Relaxed point defects in Cu2GaAlS4 (I-4)

Each is one defect in a periodic cell, named by the atoms that it adds and removes. Nearby atoms may have rearranged, and its site needn't be the most stable one. Unless it was free, the lattice is the bulk crystal's, which may come from another functional.

One Al vacancy (Al7Cu16Ga8S32, net moment 1.4 μB), relaxed in r2SCAN:
63
Lattice="-10.6174 0 0 0 -10.6174 0 15.9261 15.9261 10.4887" pbc="T T T"
Cu -0.01 -5.295 0.01
Cu 0.01 -0.014 0.01
S -6.657 -6.631 1.33
S -1.341 -6.631 1.323
S -3.963 -3.993 1.304
S 1.343 -3.982 1.324
S -6.654 -1.316 1.304
S -1.343 -1.327 1.324
S -3.96 1.322 1.33
S 1.341 1.323 1.323
Al -2.65 -5.284 2.613
Al 2.63 -5.305 2.631
Cu -5.309 -2.654 2.594
Cu 0 -2.654 2.622
Al -2.63 -0.004 2.631
Al 2.65 -0.024 2.613
Cu -5.309 2.654 2.622
Cu 0 2.654 2.65
S -1.327 -3.997 3.92
S 3.977 -3.996 3.921
S -3.977 -1.313 3.921
S 1.327 -1.312 3.92
S -1.338 1.309 3.94
S 3.976 1.306 3.915
S -3.976 4.003 3.915
S 1.338 4 3.94
Cu 2.641 -2.665 5.234
Cu -2.641 -2.644 5.234
Ga 5.315 0.001 5.257
Ga 0.077 0.068 5.313
Cu 2.626 2.583 5.263
Cu 7.992 2.725 5.263
Ga -0.077 5.241 5.313
Ga 5.302 5.307 5.257
S 6.629 1.341 6.568
S 1.295 1.397 6.599
S 9.323 3.912 6.599
S 3.989 3.968 6.568
S 1.304 6.631 6.563
S 6.632 6.653 6.565
S 3.985 9.273 6.565
S 9.314 9.296 6.563
Cu 8.016 5.264 7.795
Cu 2.601 10.662 7.795
Al 5.309 2.654 7.882
Cu 2.61 5.255 7.938
Al 5.309 7.963 7.866
Al 10.617 7.963 7.851
Cu 8.008 10.671 7.938
S 11.875 3.949 9.134
S 9.36 11.977 9.134
S 6.641 3.958 9.17
S 3.999 6.64 9.168
S 9.304 6.643 9.165
S 6.618 9.286 9.168
S 11.931 9.283 9.165
S 3.976 11.968 9.17
Ga 8.031 13.195 10.42
Ga 13.204 13.349 10.42
Ga 7.964 7.957 10.476
Ga 13.27 7.969 10.476
Cu 10.547 10.646 10.47
Cu 10.688 15.897 10.47
